Relaxed point defects in PtMg2O4 (Imma)

Each is one defect in a periodic cell, named by the atoms that it adds and removes. Nearby atoms may have rearranged, and its site needn't be the most stable one. Unless it was free, the lattice is the bulk crystal's, which may come from another functional.

Pt in place of one O atom (Mg24O47Pt13, charge -2), loosely relaxed in r2SCAN:
84
Lattice="5.9355 0 -8.5179 5.9355 0 8.5179 2.9678 -9.1915 4.2589" pbc="T T T"
O 5.772 -0.032 -6.48
Mg 7.382 -1.538 -6.413
Pt 8.844 -6.164 -4.276
Pt 8.882 -3.062 -4.268
O 4.323 -1.558 -4.279
O 7.539 -1.498 -4.32
O 7.522 -4.577 -4.227
Pt 2.974 -0.034 -4.212
Mg 5.925 -1.551 -3.057
Mg 6.89 -7.679 -2.289
O 8.755 -6.112 -2.216
Mg 10.353 -4.613 -2.162
O 8.886 -3.191 -2.219
Mg 7.387 -4.56 -2.129
O 5.899 -3.206 -2.054
O 5.935 -5.997 -1.966
Mg 9.173 -7.668 -1.151
Mg 2.927 -1.569 -1.201
Mg 8.864 -1.501 -1.192
O 7.328 -7.67 -0.101
O 10.516 -4.653 -0.059
O 10.637 -7.669 0.015
Pt 5.94 -6.125 0.044
O 4.56 -4.646 -0.003
O 7.291 -4.602 -0.023
Pt 5.891 -3.089 -0.012
Pt 11.846 -3.081 -0.006
O 4.436 -1.714 0.022
O 1.311 -1.556 0.033
O 7.27 -1.617 0.011
O 10.476 -1.575 0.036
Pt 6.016 -0.006 -0.022
Pt 11.799 0 -0.018
Mg 2.939 -4.601 1.198
Mg 8.893 -4.607 1.201
O 11.926 -9.101 1.936
O 11.929 -6.237 1.944
Mg 10.382 -7.67 1.998
O 5.896 -2.957 2.003
O 11.852 -2.951 2.045
Mg 4.413 -1.549 2.041
O 5.91 -0.173 2.015
O 5.955 -9.067 2.091
O 5.955 -6.278 2.085
Mg 10.347 -1.596 2.137
Mg 7.388 -1.544 2.113
O 2.907 -0.125 2.142
O 8.944 -9.076 2.167
Mg 4.46 -7.675 2.156
Mg 7.455 -7.674 2.163
O 2.967 -6.268 2.212
O 8.944 -6.275 2.163
O 2.922 -2.953 2.231
O 8.866 -2.955 2.21
O 8.894 -0.163 2.299
Mg 5.9 -4.58 3.056
Mg 11.842 -4.64 3.07
O 4.286 -7.686 4.234
O 7.634 -7.676 4.22
O 13.234 -7.717 4.233
Pt 8.986 -6.155 4.234
O 4.329 -1.563 4.169
Pt 3.03 -0.022 4.192
O 4.308 -4.546 4.294
O 10.241 -4.544 4.268
O 7.399 -4.435 4.286
Pt 8.855 -3.074 4.25
O 7.528 -1.517 4.26
Pt 11.061 -7.701 4.36
Mg 6 -7.675 5.36
Mg 5.902 -1.566 5.45
O 8.882 -5.988 6.274
Mg 7.384 -4.609 6.3
O 8.868 -3.198 6.269
O 5.88 -6.033 6.407
Mg 10.359 -4.617 6.369
O 5.894 -3.201 6.498
Mg 9.034 -7.675 7.195
O 7.297 -4.582 8.434
O 7.363 -7.671 8.472
Pt 6.002 -6.13 8.454
O 10.539 -7.676 8.576
Mg 7.425 -7.672 10.608
O 8.899 -9.092 10.735

Pt in place of one O atom (Mg24O47Pt13, charge -4), loosely relaxed in r2SCAN:
84
Lattice="5.9355 0 -8.5179 5.9355 0 8.5179 2.9678 -9.1915 4.2589" pbc="T T T"
O 5.829 -0.174 -6.47
Mg 7.351 -1.566 -6.447
O 7.519 -1.489 -4.356
Pt 8.841 -3.058 -4.26
O 7.481 -4.62 -4.208
O 4.352 -1.547 -4.234
Pt 2.993 -0.017 -4.21
Mg 6.009 -1.548 -3.027
O 8.919 -6.036 -2.239
Mg 7.39 -4.64 -2.155
O 5.929 -6.011 -2.049
O 5.909 -3.222 -2.047
Pt 9.136 -2.784 -1.799
Mg 8.961 -7.713 -1.224
Mg 2.859 -1.529 -1.139
Mg 8.881 -0.653 -0.589
O 4.582 -4.649 -0.062
O 7.33 -7.671 0.013
O 10.554 -7.681 0.03
Pt 5.953 -6.143 -0.011
O 10.544 -4.79 -0.025
O 7.26 -4.598 -0.039
Pt 11.769 -3.173 0.042
Pt 5.893 -3.084 -0.009
O 1.185 -1.593 0.008
O 4.537 -1.511 0.005
Pt 5.994 -0.049 0.011
Pt 11.766 -0.035 -0.009
O 9.943 -2.256 0.1
O 7.232 -1.607 0.141
Mg 2.976 -4.592 1.164
Mg 8.927 -4.49 1.16
O 11.947 -8.984 1.933
O 5.993 -6.243 1.979
O 5.849 -2.983 2.005
O 2.895 -2.908 1.998
O 5.894 -0.165 2.046
O 5.996 -9.061 2.079
Mg 7.496 -7.63 2.141
O 11.937 -6.243 2.062
O 11.778 -2.993 2.088
Mg 4.364 -1.577 2.069
O 8.977 -9.073 2.233
Mg 4.504 -7.665 2.209
Mg 10.434 -7.617 2.198
O 3.024 -6.231 2.2
O 8.963 -6.206 2.155
Mg 7.328 -1.582 2.241
Mg 10.325 -1.615 2.154
O 2.915 -0.126 2.162
O 8.87 -0.166 2.27
O 8.785 -2.956 2.361
Mg 5.909 -4.624 3.081
Mg 11.807 -4.617 3.119
O 4.308 -1.556 4.142
O 10.741 -8.257 4.17
O 7.653 -7.694 4.194
O 13.506 -7.611 4.223
O 4.674 -7.203 4.152
Pt 3.014 -6.106 4.236
Pt 8.946 -6.123 4.224
Pt 2.991 -0.014 4.208
O 4.286 -4.548 4.281
O 10.198 -4.524 4.309
O 7.509 -1.457 4.339
O 7.162 -4.126 4.442
Pt 8.811 -3.033 4.359
Mg 6.057 -7.668 5.394
Mg 11.97 -7.667 5.54
Mg 5.806 -1.623 5.543
O 8.931 -6.031 6.293
Mg 4.597 -4.808 6.319
Mg 7.464 -4.628 6.372
Mg 10.363 -4.614 6.362
O 8.905 -3.187 6.398
O 6.047 -6.11 6.533
O 5.966 -3.287 6.575
Mg 8.953 -7.683 7.285
O 7.372 -7.719 8.526
Pt 6.009 -6.193 8.543
O 7.326 -4.638 8.488
O 10.542 -7.681 8.558
Mg 7.508 -7.643 10.622
O 8.943 -9.079 10.723

Pt in place of one O atom (Mg24O47Pt13, charge +3, atomic moments summing to 0.9 μB), loosely relaxed in r2SCAN:
84
Lattice="5.9355 0 -8.5179 5.9355 0 8.5179 2.9678 -9.1915 4.2589" pbc="T T T"
O 5.94 -0.16 -6.499
Pt 8.884 -6.144 -4.271
O 4.313 -1.555 -4.293
O 7.594 -1.567 -4.332
O 7.586 -4.578 -4.206
Mg 5.977 -1.518 -3.064
O 8.85 -5.994 -2.226
O 8.901 -0.253 -2.164
Mg 4.435 -4.554 -2.136
Mg 7.351 -4.617 -2.147
O 5.902 -5.903 -2.005
O 5.973 -3.157 -2.039
Pt 9.59 -2.171 -1.935
Mg 2.964 -1.543 -1.259
Mg 8.91 -7.693 -1.214
Mg 8.774 -0.429 -0.096
O 7.265 -7.667 -0.038
O 10.534 -7.715 0.042
Pt 11.873 -6.182 0.01
Pt 5.926 -6.122 -0.004
O 10.513 -4.652 -0.041
O 4.583 -4.6 -0.038
O 7.267 -4.579 -0.042
Pt 5.91 -3.076 -0.007
Pt 11.826 -3.095 0.002
O 1.324 -1.561 -0.008
O 4.549 -1.534 -0.003
O 10.508 -1.512 0.03
Pt 5.897 -0.021 -0.01
O 7.216 -1.55 0.073
Mg 2.971 -4.614 1.174
Mg 8.875 -4.586 1.195
O 5.928 -9.102 1.912
O 11.866 -6.36 2.035
O 5.929 -6.298 2.015
O 5.896 -2.997 2.023
O 11.901 -3.003 1.993
O 5.9 -0.162 2.013
O 8.896 -0.148 2.011
Mg 4.458 -7.668 2.092
Mg 7.412 -7.67 2.086
Mg 10.299 -7.628 2.088
Mg 1.49 -1.567 2.102
Mg 4.426 -1.579 2.056
O 8.906 -9.063 2.212
O 2.975 -6.252 2.226
O 8.882 -6.241 2.207
O 2.932 -2.974 2.177
O 8.922 -2.942 2.224
Mg 7.355 -1.607 2.161
Mg 10.421 -1.581 2.188
O 2.954 -0.11 2.258
Mg 5.946 -4.655 3.025
Mg 11.889 -4.655 3.049
O 4.362 -1.521 4.081
O 10.333 -7.763 4.207
O 4.299 -7.678 4.225
O 7.558 -7.664 4.194
O 13.427 -7.715 4.226
Pt 8.933 -6.163 4.238
Pt 8.909 -3.094 4.245
O 7.58 -1.557 4.194
Pt 2.98 -0.044 4.244
Pt 8.908 -0.013 4.172
O 4.323 -4.656 4.295
O 7.583 -4.652 4.283
O 10.262 -4.616 4.277
Pt 3.03 -3.059 4.257
Mg 5.99 -1.45 5.34
Mg 5.964 -7.697 5.417
Mg 11.865 -7.498 5.598
O 8.965 -6.055 6.27
Mg 4.509 -4.891 6.348
O 8.806 -3.216 6.281
Mg 7.499 -4.729 6.389
O 6.014 -6.071 6.492
O 5.493 -3.109 6.482
Mg 8.89 -7.702 7.287
O 10.535 -7.674 8.485
O 7.231 -4.606 8.467
Pt 5.945 -0.018 8.508
O 7.285 -7.701 8.563
Mg 7.482 -7.642 10.621
O 8.898 -9.073 10.734

Pt in place of one O atom (Mg24O47Pt13, charge +1, atomic moments summing to 0.9 μB), loosely relaxed in r2SCAN:
84
Lattice="5.9355 0 -8.5179 5.9355 0 8.5179 2.9678 -9.1915 4.2589" pbc="T T T"
O 5.926 -0.169 -6.5
Pt 8.871 -6.165 -4.278
O 7.568 -1.553 -4.308
O 4.311 -1.546 -4.283
O 7.558 -4.617 -4.208
Mg 5.994 -1.51 -3.039
O 8.869 -6.048 -2.238
Mg 4.455 -4.566 -2.139
Mg 7.425 -4.595 -2.126
O 5.939 -5.924 -2.012
O 5.97 -3.166 -2.031
Pt 9.438 -2.612 -1.841
Mg 8.913 -7.713 -1.214
Mg 2.96 -1.541 -1.244
Mg 8.813 -0.518 -0.437
O 7.27 -7.673 -0.026
O 10.535 -7.678 0.007
Pt 5.93 -6.127 -0.004
O 10.558 -4.666 -0.034
O 4.595 -4.601 -0.036
O 7.265 -4.591 -0.019
Pt 5.918 -3.068 0.001
O 1.331 -1.554 -0.006
O 10.492 -1.579 0.03
O 4.563 -1.53 -0.001
O 7.22 -1.515 0.075
Mg 2.974 -4.618 1.183
Mg 8.91 -4.568 1.169
O 5.929 -9.089 1.952
O 11.852 -8.996 2.036
O 5.916 -6.29 2.02
O 11.875 -6.241 2.019
O 5.904 -2.976 2.03
O 11.872 -2.972 2.01
O 5.893 -0.152 2.023
Mg 4.44 -7.681 2.093
Mg 7.413 -7.658 2.094
Mg 10.354 -7.609 2.079
O 2.933 -2.97 2.132
Mg 1.491 -1.573 2.114
Mg 4.41 -1.582 2.093
O 8.888 -0.148 2.081
O 8.894 -9.043 2.223
O 2.964 -6.27 2.215
O 8.885 -6.229 2.201
O 8.896 -2.938 2.229
Mg 7.365 -1.571 2.162
Mg 10.398 -1.573 2.161
O 2.951 -0.155 2.231
Mg 5.929 -4.638 3.03
Mg 11.889 -4.604 3.059
O 4.289 -7.699 4.22
O 10.293 -7.712 4.231
O 13.422 -7.727 4.23
O 7.543 -7.645 4.198
Pt 8.916 -6.14 4.236
O 4.323 -1.541 4.154
O 7.552 -1.548 4.228
Pt 8.898 -0.013 4.202
Pt 8.859 -9.189 4.259
O 4.304 -4.672 4.281
O 7.567 -4.626 4.274
O 10.254 -4.601 4.276
Pt 2.982 -3.082 4.264
Pt 8.899 -3.078 4.251
Pt 2.972 -0.024 4.251
Mg 5.947 -7.732 5.43
Mg 5.903 -1.516 5.422
Mg 11.858 -7.544 5.574
O 8.95 -6.025 6.267
Mg 4.526 -4.882 6.345
O 8.862 -3.208 6.285
Mg 7.451 -4.657 6.374
O 6.027 -6.102 6.472
O 5.806 -3.214 6.474
Mg 8.882 -7.684 7.28
O 7.306 -7.704 8.534
O 10.525 -7.672 8.486
Pt 5.968 -6.172 8.517
O 7.284 -4.618 8.461
Pt 5.942 -3.113 8.523
Pt 5.93 -0.036 8.504
Mg 7.431 -7.646 10.607
O 8.898 -9.081 10.736

Pt in place of one O atom (Mg24O47Pt13, charge -3, atomic moments summing to 0.9 μB), loosely relaxed in r2SCAN:
84
Lattice="5.9355 0 -8.5179 5.9355 0 8.5179 2.9678 -9.1915 4.2589" pbc="T T T"
Mg 7.355 -1.561 -6.456
O 5.83 -0.176 -6.469
O 7.512 -1.493 -4.354
Pt 8.844 -3.052 -4.261
O 7.486 -4.606 -4.202
O 4.322 -1.556 -4.234
Pt 2.974 -0.027 -4.225
Mg 6.01 -1.545 -3.02
O 8.92 -6.03 -2.236
Mg 7.404 -4.63 -2.147
O 5.937 -5.995 -2.04
O 5.918 -3.207 -2.022
Pt 9.139 -2.752 -1.788
Mg 8.951 -7.712 -1.233
Mg 2.865 -1.546 -1.147
Mg 8.861 -0.601 -0.554
O 7.307 -7.69 0.003
O 10.543 -7.673 0.022
Pt 5.954 -6.145 -0.007
O 10.547 -4.78 -0.039
O 4.598 -4.64 -0.045
O 7.263 -4.601 -0.028
Pt 11.775 -3.161 0.004
Pt 5.904 -3.083 0.01
O 1.184 -1.579 -0.014
O 4.545 -1.521 0.016
Pt 5.958 -0.039 0.019
Pt 11.761 -0.022 -0.006
O 9.945 -2.234 0.085
O 7.223 -1.566 0.148
Mg 8.937 -4.491 1.149
Mg 2.979 -4.586 1.169
O 11.926 -8.972 1.958
O 5.992 -6.259 1.981
O 5.869 -2.992 2.04
O 11.776 -2.991 2.037
O 2.894 -2.904 1.998
O 5.884 -0.165 2.05
O 5.979 -9.08 2.058
Mg 7.471 -7.652 2.127
Mg 10.418 -7.62 2.143
O 11.916 -6.238 2.056
Mg 4.366 -1.584 2.086
Mg 10.328 -1.606 2.127
O 8.955 -9.068 2.238
Mg 4.493 -7.661 2.208
O 3.016 -6.22 2.205
O 8.945 -6.211 2.179
Mg 7.332 -1.582 2.238
O 8.859 -0.167 2.238
O 2.916 -0.127 2.18
O 8.808 -2.961 2.357
Mg 5.907 -4.655 3.086
Mg 11.847 -4.602 3.092
O 10.625 -8.101 4.184
O 7.62 -7.683 4.195
O 13.491 -7.602 4.233
O 4.666 -7.198 4.151
Pt 3.012 -6.095 4.239
Pt 8.938 -6.135 4.237
O 4.302 -1.542 4.154
Pt 2.98 -0.01 4.218
O 4.299 -4.539 4.288
O 10.237 -4.55 4.309
Pt 8.856 -3.06 4.347
O 7.514 -1.516 4.339
O 7.42 -4.46 4.367
Mg 6.022 -7.672 5.413
Mg 11.965 -7.643 5.555
Mg 5.77 -1.577 5.574
O 8.955 -6.049 6.291
Mg 4.591 -4.799 6.324
Mg 7.484 -4.645 6.415
Mg 10.389 -4.61 6.38
O 8.922 -3.209 6.386
O 6.055 -6.102 6.53
O 5.999 -3.293 6.501
Mg 8.939 -7.697 7.309
O 7.358 -7.718 8.536
Pt 6.005 -6.188 8.54
O 7.327 -4.638 8.488
O 10.54 -7.685 8.556
Mg 7.494 -7.625 10.63
O 8.928 -9.05 10.729

Pt in place of one Mg atom (Mg23O48Pt13, charge +2), loosely relaxed in r2SCAN:
84
Lattice="5.9355 0 -8.5179 5.9355 0 8.5179 2.9678 -9.1915 4.2589" pbc="T T T"
O 5.942 -0.126 -6.485
Mg 7.415 -1.543 -6.393
O 4.306 -1.537 -4.283
O 7.569 -1.526 -4.283
O 7.564 -4.594 -4.236
Mg 5.934 -1.574 -3.091
O 8.91 -6.005 -2.226
O 8.901 -3.186 -2.228
Mg 4.455 -4.588 -2.126
Mg 7.419 -4.597 -2.13
Mg 10.383 -4.588 -2.134
O 5.929 -6.006 -2.034
O 5.937 -3.186 -2.032
Mg 8.842 -7.662 -1.234
Mg 8.904 -1.573 -1.17
Mg 2.943 -1.544 -1.212
O 7.283 -7.662 0.037
Pt 5.933 -6.132 -0.002
O 4.595 -4.598 -0.027
O 7.273 -4.595 -0.024
O 10.537 -4.605 -0.024
Pt 5.932 -3.065 -0.001
O 1.34 -1.531 0.026
O 4.584 -1.53 0.028
O 7.27 -1.525 0.023
O 10.531 -1.535 0.023
Pt 0.001 0 0
Pt 5.904 -0.022 0.015
O 10.528 -7.661 0.089
Mg 2.991 -4.586 1.211
Mg 8.902 -4.557 1.167
O 5.942 -9.08 2.033
O 11.859 -9.05 2.041
O 11.86 -6.271 2.042
O 5.942 -6.242 2.033
O 5.936 -2.938 2.03
O 11.869 -2.945 2.031
O 5.925 -0.123 2.013
Mg 4.451 -7.661 2.129
Mg 7.35 -7.662 2.135
Pt 10.388 -7.66 2.129
Mg 4.451 -1.557 2.129
Mg 7.423 -1.543 2.133
Mg 10.386 -1.534 2.129
O 8.913 -9.051 2.216
O 8.913 -6.272 2.214
O 2.96 -6.242 2.224
O 2.966 -2.938 2.228
O 8.904 -2.945 2.227
O 2.977 -0.124 2.244
O 8.896 -0.125 2.225
Mg 5.912 -4.587 3.047
Mg 11.872 -4.557 3.09
O 4.31 -7.66 4.231
O 7.544 -7.661 4.231
O 10.246 -7.664 4.169
O 13.491 -7.66 4.221
O 4.318 -1.529 4.231
O 7.562 -1.533 4.231
Pt 2.998 -0.02 4.241
Pt 2.969 -6.128 4.259
Pt 8.876 -6.113 4.271
O 4.308 -4.599 4.285
O 7.553 -4.604 4.286
O 10.236 -4.606 4.282
Pt 2.973 -3.067 4.259
Pt 8.899 -3.065 4.259
Pt 8.901 -0.002 4.258
Mg 5.922 -7.662 5.462
Mg 11.928 -7.661 5.489
Mg 5.959 -1.544 5.471
O 8.893 -6.007 6.272
O 8.904 -3.194 6.289
Mg 7.419 -4.574 6.389
O 5.945 -6.008 6.502
O 5.934 -3.194 6.487
Mg 8.915 -7.661 7.314
O 7.294 -7.66 8.546
O 10.527 -7.662 8.544
Pt 5.966 -6.109 8.5
O 7.285 -4.6 8.49
Pt 5.938 -3.062 8.518
Mg 7.488 -7.661 10.641
O 8.896 -9.08 10.743

Pt in place of one Mg atom (Mg23O48Pt13, charge +1, atomic moments summing to 0.9 μB), loosely relaxed in r2SCAN:
84
Lattice="5.9355 0 -8.5179 5.9355 0 8.5179 2.9678 -9.1915 4.2589" pbc="T T T"
O 5.925 -0.134 -6.51
Pt 8.887 -6.13 -4.276
Pt 8.89 -3.069 -4.268
O 4.33 -1.531 -4.27
O 7.559 -1.52 -4.306
O 7.541 -4.6 -4.249
Pt 2.983 -0.003 -4.243
Mg 5.949 -1.545 -3.063
O 8.893 -5.997 -2.251
O 8.89 -3.179 -2.236
Mg 4.462 -4.583 -2.109
Mg 7.419 -4.59 -2.13
O 5.945 -5.997 -2.009
O 5.947 -3.178 -2.024
Mg 8.857 -7.661 -1.262
Mg 2.955 -1.538 -1.197
Mg 8.888 -1.545 -1.198
O 10.583 -7.661 -0.205
Pt 5.951 -6.128 0.015
O 4.61 -4.599 -0.013
O 7.298 -4.6 -0.011
O 10.528 -4.611 -0.047
Pt 5.949 -3.071 0.008
Pt 11.857 -3.06 -0.009
O 4.592 -1.554 0.022
O 1.324 -1.531 0.012
O 7.278 -1.52 0.045
O 10.508 -1.531 0.01
Pt 11.854 -0.002 -0.017
O 7.304 -7.662 0.052
Pt 5.907 -0.012 0.08
Mg 2.979 -4.593 1.196
Mg 8.918 -4.585 1.196
O 11.861 -9.062 1.97
O 11.861 -6.26 1.97
O 5.944 -2.951 2.037
O 11.859 -2.952 2.024
O 5.949 -9.072 2.052
Mg 4.451 -7.661 2.129
Pt 10.387 -7.66 2.128
O 5.948 -6.251 2.052
Mg 4.451 -1.574 2.129
Mg 1.473 -1.548 2.108
Mg 10.387 -1.54 2.129
O 5.921 -0.157 2.079
Mg 7.379 -7.661 2.173
O 2.954 -6.251 2.205
O 2.958 -2.95 2.221
O 8.915 -2.953 2.235
Mg 7.429 -1.548 2.15
O 2.981 -0.157 2.178
O 8.912 -0.134 2.25
O 8.912 -9.062 2.288
O 8.912 -6.261 2.288
Mg 5.923 -4.593 3.062
Mg 11.856 -4.585 3.062
O 4.293 -7.662 4.222
O 13.468 -7.662 4.205
O 4.311 -1.553 4.236
O 7.578 -1.532 4.246
Pt 2.995 -0.012 4.178
O 7.541 -7.661 4.286
Pt 8.876 -6.119 4.338
O 4.291 -4.599 4.271
O 7.559 -4.578 4.28
O 10.246 -4.611 4.304
Pt 8.916 -3.061 4.267
O 10.191 -7.661 4.461
Mg 5.897 -7.661 5.471
Mg 11.916 -7.662 5.519
Mg 5.947 -1.538 5.455
O 8.889 -5.973 6.338
O 8.912 -3.18 6.296
O 5.949 -5.973 6.437
Mg 4.44 -4.582 6.366
Mg 7.419 -4.556 6.388
O 5.926 -3.181 6.48
Mg 8.941 -7.661 7.305
Pt 5.964 -6.118 8.436
O 7.297 -7.661 8.489
O 7.278 -4.576 8.495
O 10.545 -7.661 8.553
Mg 7.459 -7.661 10.602
O 8.889 -9.072 10.723

One Mg vacancy (Mg51O104Pt26, charge -2), loosely relaxed in r2SCAN:
181
Lattice="-2.9678 -3.0638 -12.7768 8.9033 -9.1915 4.2589 -5.9355 -12.2554 0" pbc="T T T"
Mg -6.033 -13.787 -11.505
O -2.975 -9.305 -10.751
O -2.964 -15.461 -10.733
O -2.972 -12.127 -10.735
Mg -1.487 -10.719 -10.655
O -2.961 -5.989 -10.748
Mg -4.453 -16.866 -10.631
Mg -4.456 -10.717 -10.633
O -0.011 -9.314 -10.578
O -0.019 -5.989 -10.553
Mg -1.511 -4.522 -10.632
O -5.909 -15.45 -10.533
O -5.913 -12.124 -10.531
Mg -2.963 -19.946 -9.706
Mg -2.964 -13.796 -9.728
Mg -2.958 -7.645 -9.728
Pt 0.028 -21.442 -8.568
O -1.369 -10.724 -8.565
O 1.266 -10.721 -8.582
O -1.321 -19.906 -8.516
O 1.375 -19.893 -8.498
Pt 0.021 -18.379 -8.518
O -4.546 -16.892 -8.546
O -1.332 -16.856 -8.534
O 1.371 -16.849 -8.54
Pt -5.9 -15.317 -8.498
Pt 0.013 -15.321 -8.518
O -7.182 -13.79 -8.455
O -4.549 -13.787 -8.472
O -1.361 -13.832 -8.496
O 1.339 -13.777 -8.507
O 4.61 -13.79 -8.517
Pt -5.904 -12.263 -8.496
Pt -0.016 -12.25 -8.542
O -4.559 -10.68 -8.541
O 4.659 -10.722 -8.534
Pt -0.019 -9.192 -8.541
O -4.585 -7.655 -8.502
O 1.338 -7.672 -8.508
O -1.373 -7.618 -8.492
Pt 0.008 -6.129 -8.519
O -1.32 -4.584 -8.53
Mg -2.96 -16.866 -7.31
Mg 2.971 -16.852 -7.296
Mg -2.955 -10.715 -7.309
Mg -2.953 -4.565 -7.331
O -0.066 -21.369 -6.562
O 5.867 -12.332 -6.562
O 0.014 -18.517 -6.483
O -5.905 -15.197 -6.46
O 0.035 -15.186 -6.49
O -5.906 -12.382 -6.459
O -0.005 -12.387 -6.507
O -0.009 -9.061 -6.505
O 0.038 -6.266 -6.485
Mg 1.458 -19.988 -6.374
Mg -1.472 -19.921 -6.388
Mg -7.411 -13.789 -6.417
Mg -4.43 -13.791 -6.383
Mg -1.462 -13.795 -6.405
Mg 4.46 -13.781 -6.389
Mg 1.528 -13.714 -6.405
Mg 4.46 -10.723 -6.39
Mg 1.528 -7.733 -6.406
Mg -4.436 -7.648 -6.401
Mg -1.465 -7.644 -6.406
O -2.956 -18.523 -6.29
O 2.952 -18.515 -6.288
O -2.944 -15.206 -6.287
O 2.973 -15.184 -6.295
O -2.946 -12.384 -6.303
O -2.953 -9.05 -6.304
O -2.954 -6.229 -6.295
O 3.052 -12.334 -6.217
O 3.054 -9.114 -6.216
Mg 0.015 -16.848 -5.482
Mg 0.117 -10.723 -5.532
Mg 0.017 -4.61 -5.475
O -1.624 -19.912 -4.261
O 1.646 -19.924 -4.272
Pt -2.961 -18.386 -4.258
Pt 2.973 -18.38 -4.26
Pt -2.947 -15.325 -4.26
Pt 2.965 -15.323 -4.26
O -4.282 -13.788 -4.283
O -1.599 -13.795 -4.288
O 1.611 -13.809 -4.28
O 4.308 -13.796 -4.262
Pt -2.932 -12.254 -4.275
O -4.272 -10.721 -4.267
O -1.582 -10.719 -4.267
Pt -2.936 -9.187 -4.277
O -1.602 -7.647 -4.292
O 1.615 -7.637 -4.278
Pt -2.951 -6.12 -4.262
O -1.604 -16.857 -4.239
O 1.616 -16.853 -4.238
Pt 2.959 -12.261 -4.211
O 1.615 -10.724 -4.178
O 4.262 -10.726 -4.244
Pt 2.96 -9.188 -4.21
O -1.605 -4.59 -4.232
O 1.633 -4.591 -4.236
Mg 0.013 -19.946 -3.069
Mg -5.923 -13.791 -3.072
Mg 0.012 -13.788 -3.045
Mg 0.011 -7.662 -3.047
O 2.985 -18.251 -2.22
O -2.953 -15.448 -2.224
O 2.969 -15.445 -2.222
O -2.943 -12.132 -2.241
O 2.96 -12.124 -2.152
Mg -4.438 -10.723 -2.167
O -2.944 -9.313 -2.244
O 2.959 -9.325 -2.151
O -2.954 -5.998 -2.228
O 2.971 -6.003 -2.22
Mg -1.473 -16.863 -2.135
Mg 1.49 -16.859 -2.139
O -5.909 -12.123 -2.109
Mg -1.474 -10.724 -2.131
Mg 1.489 -10.725 -2.093
Mg 4.458 -10.724 -2.145
Mg -1.477 -4.585 -2.125
Mg 1.493 -4.596 -2.131
O 0.009 -18.273 -2.049
O 0.004 -15.45 -2.033
O -0.005 -12.134 -2.017
O 5.942 -12.131 -2.013
O -0.006 -9.316 -2.019
O 5.942 -9.322 -2.024
O 0.002 -5.999 -2.036
O 0.014 -3.189 -2.041
Mg 2.982 -19.911 -1.206
Mg -2.961 -13.786 -1.214
Mg 2.975 -13.792 -1.193
Mg -2.962 -7.66 -1.216
Mg 2.973 -7.656 -1.189
Pt -5.909 -12.259 -0.05
O -4.564 -10.723 -0.082
O 1.352 -19.914 0.014
Pt 0.009 -18.387 -0.009
O -1.344 -16.857 -0.028
O 1.354 -16.85 -0.036
O 4.612 -16.845 -0.034
Pt 0.002 -15.327 0.002
O -4.565 -13.81 0.017
O -1.348 -13.801 0.031
O 1.342 -13.793 0.033
O 4.601 -13.788 0.035
Pt -0.014 -12.261 0.016
Pt 5.945 -12.251 0.009
O -1.368 -10.729 0.006
O 1.322 -10.727 0.007
O 4.602 -10.725 -0.016
O 7.289 -10.725 -0.032
Pt -0.017 -9.193 0.014
Pt 5.945 -9.191 -0.001
O -1.351 -7.652 0.028
O 1.332 -7.659 0.022
O 4.601 -7.658 0.03
Pt -0.004 -6.122 -0.002
O -1.347 -4.59 -0.021
O 1.352 -4.601 -0.025
Pt 0.011 -3.061 -0.003
Mg 2.98 -16.846 1.192
Mg 2.972 -10.728 1.204
Mg 2.968 -4.582 1.215
O 0.012 -18.508 2.013
O 0.004 -15.218 2.035
O 5.945 -12.365 2.048
O 5.948 -9.061 2.023
Mg 1.496 -19.914 2.143
Mg 1.486 -13.799 2.141
Mg 4.465 -13.78 2.138
O 2.995 -18.515 2.15
O 2.984 -15.193 2.221
O 2.97 -12.387 2.219
O 2.957 -9.065 2.197
Mg 4.462 -7.658 2.156
Mg 5.941 -10.692 3.068
